Relaxed surfaces of FeLi2N2 (Ibam)

Miller indices refer to the conventional cell with roughly a = 4.6 Å, b = 9.2 Å, c = 4.6 Å. A slab's termination, or an adsorbate's site, needn't be the most stable one. Unless it was free, the lattice is the bulk crystal's, which may come from another functional.

A (010) slab (12 Fe, 24 Li and 24 N atoms, net moment 0.5 μB), relaxed in PBEsol:
60
Lattice="4.7139 0 0 0 9.6589 0 0 0 25.7934" pbc="T T F"
Li 3.551 2.388 7.036
Li 1.178 7.218 7.036
N 2.464 0.967 7.7
N 4.631 3.815 7.699
N 2.265 5.796 7.701
N 0.097 8.644 7.699
Li 1.193 2.393 8.286
Li 3.536 7.222 8.285
Fe 3.675 0.025 8.563
Fe 3.412 4.756 8.564
Fe 1.054 4.854 8.563
Fe 1.317 9.586 8.564
N 0.17 0.968 9.594
N 2.198 3.816 9.594
N 4.559 5.797 9.594
N 2.53 8.645 9.594
Li 3.537 2.39 10.205
Li 1.191 7.22 10.205
Li 1.179 2.393 10.53
Li 3.549 7.223 10.53
Li 3.666 0.03 11.148
Li 3.42 4.755 11.137
Li 1.064 4.86 11.149
Li 1.309 9.584 11.138
N 2.384 1.491 11.829
N 4.696 3.295 11.832
N 2.345 6.321 11.828
N 0.032 8.125 11.831
Fe 1.184 2.393 12.877
Fe 3.54 2.392 12.877
Fe 1.189 7.222 12.877
Fe 3.544 7.222 12.876
N 4.697 1.489 13.922
N 2.384 3.293 13.923
N 0.031 6.319 13.921
N 2.345 8.122 13.925
Li 3.414 0.032 14.61
Li 3.66 4.756 14.605
Li 1.302 4.857 14.617
Li 1.058 9.582 14.609
Li 1.186 2.39 15.225
Li 3.551 7.221 15.222
Li 3.545 2.392 15.55
Li 1.194 7.225 15.546
N 2.201 0.968 16.159
N 0.17 3.818 16.157
N 2.53 5.797 16.159
N 4.557 8.645 16.16
Fe 3.41 0.024 17.191
Fe 3.674 4.758 17.191
Fe 1.315 4.858 17.189
Fe 1.053 9.589 17.189
Li 1.185 2.393 17.47
Li 3.533 7.218 17.467
N 4.623 0.969 18.053
N 2.463 3.817 18.051
N 0.095 5.797 18.054
N 2.27 8.647 18.056
Li 3.541 2.391 18.719
Li 1.173 7.229 18.716
